Relaxed surfaces of AlTe (R3m)

Miller indices refer to the conventional cell with roughly a = 4.1 Å, c = 25.2 Å. A slab's termination, or an adsorbate's site, needn't be the most stable one. Unless it was free, the lattice is the bulk crystal's, which may come from another functional.

A (0001) slab (4 Al and 4 Te atoms), relaxed in r2SCAN+rVV10 with the first 4 atoms held:
8
Lattice="4.0818 0 0 -2.0409 3.5349 0 0 0 28.0294" pbc="T T F"
Al 2.041 1.178 10.959
Te 0 0 12.225
Te 0 2.357 15.804
Al 0 0 17.071
Te 0 0 7.14
Al 2.041 1.178 8.4
Al 0 0 19.634
Te 0 2.357 20.894

A (11-20) slab (14 Al and 14 Te atoms), relaxed in r2SCAN+rVV10:
28
Lattice="7.0698 0 0 2.3566 8.6744 0 0 0 26.5053" pbc="T T F"
Te 2.381 3.922 6.962
Te 4.792 7.414 6.968
Al 0.477 0.028 7.859
Al 7.529 2.581 7.852
Al 3.43 0.046 9.032
Al 3.406 2.635 9.026
Te 5.752 3.964 9.178
Te 8.116 7.355 9.201
Al 6.966 0.044 11.208
Al 6.959 2.624 11.204
Te 2.276 3.837 11.186
Te 4.643 7.51 11.187
Al 3.45 0.062 13.253
Al 3.44 2.611 13.253
Te 5.799 3.888 13.253
Te 8.163 7.453 13.253
Al 6.966 0.044 15.297
Al 6.959 2.624 15.301
Te 2.276 3.837 15.319
Te 4.643 7.51 15.319
Te 5.752 3.964 17.328
Te 8.116 7.355 17.304
Al 3.43 0.046 17.473
Al 3.406 2.635 17.479
Al 0.477 0.028 18.646
Al 7.529 2.581 18.653
Te 2.381 3.922 19.544
Te 4.792 7.414 19.538

A (0 1 -1 11) slab (14 Al and 14 Te atoms), relaxed in r2SCAN+rVV10 with the first 10 atoms held:
28
Lattice="4.0818 0 0 2.0409 15.5962 0 0 0 28.3246" pbc="T T F"
Al 2.041 4.776 11.46
Al 4.082 9.139 11.623
Te 2.041 0.155 13.028
Te 2.041 8.864 13.33
Al 4.082 1.838 13.426
Al 2.041 6.201 13.589
Te 2.041 12.813 14.994
Te 4.082 5.926 15.296
Al 4.082 14.497 15.392
Al 4.082 3.264 15.555
Te 4.082 9.07 7.11
Al 2.041 10.693 7.816
Al 4.082 13.059 7.849
Te 2.041 14.611 8.949
Te 2.041 6.062 9.09
Al 4.082 7.748 9.459
Al 2.041 12.132 9.919
Te 4.082 3.097 11.044
Te 4.082 11.846 11.581
Te 4.082 9.851 17.245
Te 2.041 2.975 17.255
Al 2.041 11.547 17.334
Al 2.041 0.301 17.553
Te 4.082 0.03 19.262
Al 2.041 12.954 19.451
Al 4.082 9.74 19.962
Te 2.041 8.403 20.766
Te 4.082 12.248 20.999

A (1 0 -1 10) slab (14 Al and 14 Te atoms), relaxed in r2SCAN+rVV10 with the first 12 atoms held:
28
Lattice="4.0818 0 0 0 14.6317 0 0 0 28.8415" pbc="T T F"
Te 0 11.783 11.321
Al 0 5.718 11.61
Al 2.041 10.084 11.642
Te 2.041 5.916 13.329
Te 2.041 14.63 13.417
Al 2.041 8.565 13.706
Al 0 12.931 13.738
Te 0 8.762 15.424
Te 0 2.845 15.513
Al 2.041 1.146 15.833
Al 0 11.411 15.801
Te 2.041 11.609 17.52
Te 0 5.98 7.111
Al 0 1.97 7.676
Al 2.041 4.321 7.737
Te 2.041 0.367 8.71
Te 2.041 8.907 9.218
Al 0 7.203 9.509
Al 2.041 2.8 9.784
Te 0 3.018 11.459
Al 0 4.013 17.904
Te 2.041 5.712 17.897
Al 2.041 14.27 17.924
Te 0 14.474 19.643
Al 0 2.504 19.952
Al 2.041 5.69 20.617
Te 2.041 3.135 21.531
Te 0 6.987 21.486
